Relaxed crystal structures

Au2(Se2O5)(SeO3)2 (C2/c), relaxed in r2SCAN+rVV10:
{"group": "C2/c", "cell": {"a": 20.393, "b": 4.109, "c": 13.17, "beta": 116.06}, "sites": [["Au", "4a", 0, 0, 0], ["Au", "4c", 0.25, 0.25, 0], ["Se", "8f", 0.0763, 0.2581, 0.2528], ["Se", "8f", 0.169, 0.2359, 0.593], ["O", "4e", 0, 0.0123, 0.25], ["O", "8f", 0.0334, 0.3687, 0.1105], ["O", "8f", 0.0979, -0.0021, 0.5023], ["O", "8f", 0.1306, 0.0398, 0.7579], ["O", "8f", 0.1772, 0.4069, 0.4788], ["O", "8f", 0.2368, 0.0543, 0.1306]]}

SrSe7O15 (Pm), relaxed in r2SCAN+rVV10:
{"group": "Pm", "cell": {"a": 4.451, "b": 10.444, "c": 7.194, "beta": 90.98}, "sites": [["Sr", "1a", 0.635, 0, 0.846], ["Se", "1b", 0.8201, 0.5, 0.7392], ["Se", "2c", 0.1703, 0.2494, 0.8566], ["Se", "1a", 0.0622, 0, 0.2887], ["Se", "1b", 0.0738, 0.5, 0.2452], ["Se", "2c", 0.6845, 0.269, 0.388], ["O", "1b", 0.6546, 0.5, 0.5306], ["O", "2c", 0.5414, 0.2475, 0.8331], ["O", "2c", 0.0782, 0.1255, 0.72], ["O", "2c", 0.0845, 0.379, 0.6874], ["O", "1a", 0.1775, 0, 0.0737], ["O", "1b", 0.2091, 0.5, 0.0384], ["O", "2c", 0.3295, 0.2604, 0.3355], ["O", "2c", 0.7732, 0.1178, 0.2579], ["O", "2c", 0.7952, 0.3733, 0.2038]]}

CaSe7O15 (Pm), relaxed in r2SCAN+rVV10:
{"group": "Pm", "cell": {"a": 4.611, "b": 10.354, "c": 6.88, "beta": 90.14}, "sites": [["Ca", "1a", 0.635, 0, 0.846], ["Se", "1b", 0.8089, 0.5, 0.7196], ["Se", "2c", 0.1193, 0.2369, 0.8231], ["Se", "1a", 0.0416, 0, 0.2628], ["Se", "1b", 0.0474, 0.5, 0.2225], ["Se", "2c", 0.6556, 0.2667, 0.3589], ["O", "1b", 0.6266, 0.5, 0.5111], ["O", "2c", 0.4735, 0.2189, 0.7873], ["O", "2c", -0.0157, 0.1239, 0.6774], ["O", "2c", 0.057, 0.3772, 0.6554], ["O", "1a", 0.1744, 0, 0.0404], ["O", "1b", 0.1995, 0.5, 0.0116], ["O", "2c", 0.318, 0.2565, 0.2958], ["O", "2c", 0.7669, 0.1182, 0.2166], ["O", "2c", 0.781, 0.373, 0.1707]]}

BaSe7O15 (Pm), relaxed in r2SCAN+rVV10:
{"group": "Pm", "cell": {"a": 4.565, "b": 10.505, "c": 7.165, "beta": 90.94}, "sites": [["Ba", "1a", 0.635, 0, 0.846], ["Se", "1b", 0.8099, 0.5, 0.733], ["Se", "2c", 0.1791, 0.2579, 0.8467], ["Se", "1a", 0.0416, 0, 0.295], ["Se", "1b", 0.0642, 0.5, 0.241], ["Se", "2c", 0.6722, 0.2722, 0.3831], ["O", "1b", 0.6423, 0.5, 0.5254], ["O", "2c", 0.5396, 0.2647, 0.8164], ["O", "2c", 0.0967, 0.1304, 0.716], ["O", "2c", 0.0685, 0.3805, 0.6751], ["O", "1a", 0.1686, 0, 0.0832], ["O", "1b", 0.1994, 0.5, 0.0339], ["O", "2c", 0.3289, 0.2651, 0.3241], ["O", "2c", 0.7626, 0.118, 0.259], ["O", "2c", 0.7947, 0.3732, 0.1979]]}

BaSe11O23 (Pm), relaxed in r2SCAN+rVV10:
{"group": "Pm", "cell": {"a": 4.541, "b": 15.577, "c": 7.236, "beta": 90.65}, "sites": [["Ba", "1a", 0.635, 0, 0.846], ["Se", "2c", 0.1795, 0.1751, 0.8469], ["Se", "2c", 0.7923, 0.3343, 0.7278], ["Se", "1b", 0.1599, 0.5, 0.8425], ["Se", "1a", 0.0392, 0, 0.2907], ["Se", "2c", 0.6707, 0.1834, 0.3804], ["Se", "2c", 0.0442, 0.3397, 0.2322], ["Se", "1b", 0.6498, 0.5, 0.3484], ["O", "2c", 0.5419, 0.1803, 0.8143], ["O", "2c", 0.0991, 0.0886, 0.7194], ["O", "2c", 0.0681, 0.2576, 0.6765], ["O", "2c", 0.6367, 0.333, 0.5208], ["O", "2c", 0.0482, 0.4195, 0.6762], ["O", "1b", 0.5098, 0.5, 0.7988], ["O", "1a", 0.1683, 0, 0.0808], ["O", "2c", 0.7596, 0.0794, 0.2556], ["O", "2c", 0.3248, 0.1784, 0.3261], ["O", "2c", 0.7919, 0.2497, 0.193], ["O", "2c", 0.181, 0.3406, 0.0259], ["O", "2c", 0.7556, 0.4173, 0.1862], ["O", "1b", 0.2991, 0.5, 0.299]]}

BaSe11O23 (Pc), relaxed in r2SCAN+rVV10:
{"group": "Pc", "cell": {"a": 8.549, "b": 15.708, "c": 9.215, "beta": 121.17}, "sites": [["Ba", "2a", 0, 0.0068, 0], ["Se", "2a", 0.0691, 0.3187, 0.1103], ["Se", "2a", 0.1053, 0.3373, 0.6227], ["Se", "2a", 0.4162, 0.2023, 0.2121], ["Se", "2a", 0.4718, 0.1814, 0.7346], ["Se", "2a", 0.5262, -0.0006, 0.4105], ["Se", "2a", 0.5893, 0.3459, 0.4828], ["Se", "2a", 0.5909, 0.3447, 0.976], ["Se", "2a", 0.9021, 0.1843, 0.265], ["Se", "2a", 0.9711, 0.1837, 0.755], ["Se", "2a", 0.9878, 0.4938, 0.2353], ["Se", "2a", 0.4687, 0.5021, 0.219], ["O", "2a", 0.1027, 0.2459, 0.2628], ["O", "2a", 0.0725, 0.0917, 0.7698], ["O", "2a", 0.1499, 0.2621, 0.783], ["O", "2a", 0.2936, 0.3104, 0.1489], ["O", "2a", 0.3099, 0.3359, 0.6472], ["O", "2a", 0.3422, 0.0212, 0.2256], ["O", "2a", 0.4754, 0.1901, 0.0738], ["O", "2a", 0.5095, 0.1933, 0.5808], ["O", "2a", 0.6182, 0.2577, 0.3698], ["O", "2a", 0.618, 0.0924, 0.8375], ["O", "2a", 0.6464, 0.2544, 0.8928], ["O", "2a", 0.68, 0.0683, 0.4264], ["O", "2a", 0.7962, 0.3491, 0.6447], ["O", "2a", 0.7951, 0.3522, 0.1466], ["O", "2a", 0.9331, 0.0868, 0.2171], ["O", "2a", 1.0172, 0.1818, 0.474], ["O", "2a", 1.023, 0.1905, 0.9586], ["O", "2a", 0.1475, 0.4105, 0.2502], ["O", "2a", 0.1541, 0.425, 0.7704], ["O", "2a", 1.0286, 0.4895, 0.4274], ["O", "2a", 0.6211, 0.4181, 0.3449], ["O", "2a", 0.635, 0.4191, 0.8524], ["O", "2a", 0.5168, 0.5009, 0.0693]]}

Ti(SeO3)2 (P21), relaxed in r2SCAN+rVV10:
{"group": "P2_1", "cell": {"a": 5.219, "b": 5.192, "c": 10.387, "beta": 120.31}, "sites": [["Ti", "2a", 0.0187, 0.25, 0.7561], ["Se", "2a", 0.3347, 0.1427, 0.1062], ["Se", "2a", 0.3204, 0.1683, 0.5617], ["O", "2a", 0.2559, 0.043, 0.9307], ["O", "2a", 0.6674, 0.0453, 0.6887], ["O", "2a", 0.1267, 0.0292, 0.6368], ["O", "2a", 0.2339, 0.9624, 0.4199], ["O", "2a", 0.6385, 0.9618, 0.2139], ["O", "2a", 0.0671, 0.971, 0.118]]}

SrSe15O31 (Pm), relaxed in r2SCAN+rVV10:
{"group": "Pm", "cell": {"a": 4.468, "b": 20.583, "c": 7.287, "beta": 90.47}, "sites": [["Sr", "1a", 0.635, 0, 0.846], ["Se", "2c", 0.1698, 0.1272, 0.8542], ["Se", "2c", 0.7993, 0.2505, 0.7324], ["Se", "2c", 0.1635, 0.3768, 0.8514], ["Se", "1b", 0.779, 0.5, 0.73], ["Se", "1a", 0.0599, 0, 0.2819], ["Se", "2c", 0.683, 0.1359, 0.382], ["Se", "2c", 0.052, 0.2555, 0.2355], ["Se", "2c", 0.6543, 0.3767, 0.3543], ["Se", "1b", 0.0342, 0.5, 0.2324], ["O", "2c", 0.5396, 0.1269, 0.8267], ["O", "2c", 0.0786, 0.0636, 0.7232], ["O", "2c", 0.0799, 0.1924, 0.6861], ["O", "2c", 0.6469, 0.2498, 0.5259], ["O", "2c", 0.0581, 0.3157, 0.685], ["O", "2c", 0.5198, 0.3775, 0.8091], ["O", "2c", 0.0557, 0.4384, 0.6865], ["O", "1b", 0.6345, 0.5, 0.5234], ["O", "1a", 0.182, 0, 0.0705], ["O", "2c", 0.7739, 0.0597, 0.2498], ["O", "2c", 0.3292, 0.1312, 0.3344], ["O", "2c", 0.7939, 0.1877, 0.1973], ["O", "2c", 0.1871, 0.2565, 0.0294], ["O", "2c", 0.7557, 0.3134, 0.1936], ["O", "2c", 0.2971, 0.3764, 0.3088], ["O", "2c", 0.7581, 0.4377, 0.1883], ["O", "1b", 0.1753, 0.5, 0.027]]}

SrSe7O15 (Pc), relaxed in r2SCAN+rVV10:
{"group": "Pc", "cell": {"a": 8.264, "b": 10.574, "c": 9.131, "beta": 120.05}, "sites": [["Sr", "2a", 0, 0.0068, 0], ["Se", "2a", 0.0297, 0.4848, 0.1074], ["Se", "2a", 0.3588, 0.3019, 0.1732], ["Se", "2a", 0.4367, 0.2645, 0.7249], ["Se", "2a", 0.5077, 0.0049, 0.3918], ["Se", "2a", 0.5458, 0.4924, 0.4662], ["Se", "2a", 0.8802, 0.2571, 0.2521], ["Se", "2a", 0.949, 0.2555, 0.7404], ["O", "2a", 0.0721, 0.3634, 0.2492], ["O", "2a", 0.0759, 0.1289, 0.7603], ["O", "2a", 0.1144, 0.395, 0.7565], ["O", "2a", 0.2572, 0.466, 0.1273], ["O", "2a", 0.3363, 0.0369, 0.1971], ["O", "2a", 0.4326, 0.2853, 0.0412], ["O", "2a", 0.4671, 0.2747, 0.5627], ["O", "2a", 0.5752, 0.3714, 0.3431], ["O", "2a", 0.6007, 0.1434, 0.8418], ["O", "2a", 0.6009, 0.3854, 0.8591], ["O", "2a", 0.685, 0.0916, 0.4163], ["O", "2a", 0.7549, 0.4866, 0.6333], ["O", "2a", 0.9406, 0.1157, 0.2162], ["O", "2a", 0.9887, 0.2587, 0.46], ["O", "2a", 0.997, 0.2673, 0.941]]}

Si(SeO3)2 (P21), relaxed in r2SCAN:
{"group": "P2_1", "cell": {"a": 4.884, "b": 6.059, "c": 9.205, "beta": 122.04}, "sites": [["Si", "2a", 0.0088, 0.25, 0.7537], ["Se", "2a", 0.3478, 0.0952, 0.1334], ["Se", "2a", 0.2953, 0.1367, 0.5414], ["O", "2a", 0.279, 0.0856, 0.9319], ["O", "2a", 0.678, 0.0848, 0.7129], ["O", "2a", 0.0861, 0.0563, 0.6332], ["O", "2a", 0.2716, 0.8947, 0.4374], ["O", "2a", 0.6817, 0.9303, 0.236], ["O", "2a", 0.0395, 0.9246, 0.1043]]}

SrSe11O23 (Pc), relaxed in r2SCAN+rVV10:
{"group": "Pc", "cell": {"a": 8.421, "b": 15.623, "c": 9.071, "beta": 121.05}, "sites": [["Sr", "2a", 0, 0.0034, 0], ["Se", "2a", 0.0646, 0.3167, 0.1044], ["Se", "2a", 0.0961, 0.3342, 0.6158], ["Se", "2a", 0.415, 0.1999, 0.2023], ["Se", "2a", 0.4657, 0.181, 0.7248], ["Se", "2a", 0.5201, 0.0006, 0.3895], ["Se", "2a", 0.5829, 0.3439, 0.4752], ["Se", "2a", 0.5858, 0.3432, 0.9703], ["Se", "2a", 0.9043, 0.1772, 0.2584], ["Se", "2a", 0.961, 0.1783, 0.7512], ["Se", "2a", 0.98, 0.4936, 0.2274], ["Se", "2a", 0.462, 0.5021, 0.2125], ["O", "2a", 0.1042, 0.2454, 0.2644], ["O", "2a", 0.0605, 0.0853, 0.763], ["O", "2a", 0.1409, 0.2585, 0.778], ["O", "2a", 0.2909, 0.3083, 0.1398], ["O", "2a", 0.3042, 0.3331, 0.6409], ["O", "2a", 0.3352, 0.0164, 0.1963], ["O", "2a", 0.474, 0.1892, 0.0606], ["O", "2a", 0.5016, 0.1908, 0.5666], ["O", "2a", 0.6185, 0.2566, 0.362], ["O", "2a", 0.6212, 0.0935, 0.835], ["O", "2a", 0.6424, 0.2551, 0.8799], ["O", "2a", 0.6781, 0.0677, 0.4002], ["O", "2a", 0.7912, 0.3478, 0.6416], ["O", "2a", 0.7931, 0.3491, 0.1437], ["O", "2a", 0.949, 0.0798, 0.2176], ["O", "2a", 0.0135, 0.1748, 0.4703], ["O", "2a", 0.0193, 0.1836, 0.9595], ["O", "2a", 0.144, 0.4106, 0.2412], ["O", "2a", 0.1462, 0.423, 0.7649], ["O", "2a", 0.0221, 0.4878, 0.4225], ["O", "2a", 0.6162, 0.4174, 0.3371], ["O", "2a", 0.6321, 0.4196, 0.8486], ["O", "2a", 0.51, 0.5014, 0.0597]]}

SrSe11O23 (P1), relaxed in r2SCAN+rVV10:
{"group": "P1", "cell": {"a": 8.466, "b": 15.643, "c": 4.539, "alpha": 91, "beta": 121.46, "gamma": 87.59}, "sites": [["Sr", "1a", 0, 0, 0], ["Se", "1a", 0.0768, 0.3277, 0.2345], ["Se", "1a", 0.1038, 0.6755, 0.2312], ["Se", "1a", 0.428, 0.2038, 0.4212], ["Se", "1a", 0.4829, 0.8249, 0.4777], ["Se", "1a", 0.5197, 0.0062, 0.7766], ["Se", "1a", 0.5887, 0.3533, 0.9498], ["Se", "1a", 0.5979, 0.6641, 0.9671], ["Se", "1a", 0.9337, 0.1812, 0.5172], ["Se", "1a", 0.948, 0.8212, 0.5107], ["Se", "1a", 0.9899, 0.5082, 0.4682], ["Se", "1a", 0.4667, 0.5134, 0.4309], ["O", "1a", 0.1221, 0.2558, 0.5568], ["O", "1a", 0.0097, 0.919, 0.4846], ["O", "1a", 0.1471, 0.7503, 0.5561], ["O", "1a", 0.2981, 0.3121, 0.2862], ["O", "1a", 0.3131, 0.6709, 0.2906], ["O", "1a", 0.3351, 0.0098, 0.381], ["O", "1a", 0.4863, 0.1941, 0.1371], ["O", "1a", 0.5186, 0.8182, 0.1599], ["O", "1a", 0.6276, 0.2597, 0.7516], ["O", "1a", 0.6394, 0.9095, 0.7212], ["O", "1a", 0.6548, 0.7457, 0.7639], ["O", "1a", 0.6649, 0.0739, 0.7706], ["O", "1a", 0.8, 0.3557, 0.2844], ["O", "1a", 0.8025, 0.6544, 0.3162], ["O", "1a", 1.0205, 0.0861, 0.5052], ["O", "1a", 0.012, 0.1865, 0.9383], ["O", "1a", 0.0244, 0.8193, 0.9314], ["O", "1a", 0.1569, 0.4174, 0.5101], ["O", "1a", 0.1555, 0.5841, 0.5333], ["O", "1a", 0.033, 0.5026, 0.8591], ["O", "1a", 0.615, 0.42, 0.6636], ["O", "1a", 0.6428, 0.5823, 0.7259], ["O", "1a", 0.5176, 0.5103, 0.1303]]}

SrSe11O23 (Pm), relaxed in r2SCAN+rVV10:
{"group": "Pm", "cell": {"a": 8.529, "b": 15.45, "c": 4.541, "beta": 121.3}, "sites": [["Sr", "1a", 0, 0, 0], ["Se", "2c", 0.1198, 0.324, 0.2633], ["Se", "2c", 0.4809, 0.1832, 0.4854], ["Se", "1a", 0.5158, 0, 0.7877], ["Se", "2c", 0.614, 0.3439, 0.9815], ["Se", "2c", 0.9556, 0.182, 0.5339], ["Se", "1b", 1.0191, 0.5, 0.4985], ["Se", "1b", 0.4879, 0.5, 0.4494], ["O", "2c", 0.154, 0.2495, 0.584], ["O", "2c", 0.3294, 0.3165, 0.3224], ["O", "1a", 0.3315, 0, 0.3989], ["O", "2c", 0.523, 0.1814, 0.1781], ["O", "2c", 0.6632, 0.2525, 0.7853], ["O", "2c", 0.6449, 0.0831, 0.7458], ["O", "2c", 0.819, 0.3513, 0.3193], ["O", "2c", 0.0139, 0.0825, 0.4938], ["O", "2c", 0.0334, 0.1805, 0.9553], ["O", "2c", 0.183, 0.4161, 0.5559], ["O", "1b", 0.0576, 0.5, 0.8875], ["O", "2c", 0.6487, 0.4174, 0.7111], ["O", "1b", 0.5363, 0.5, 0.1458]]}
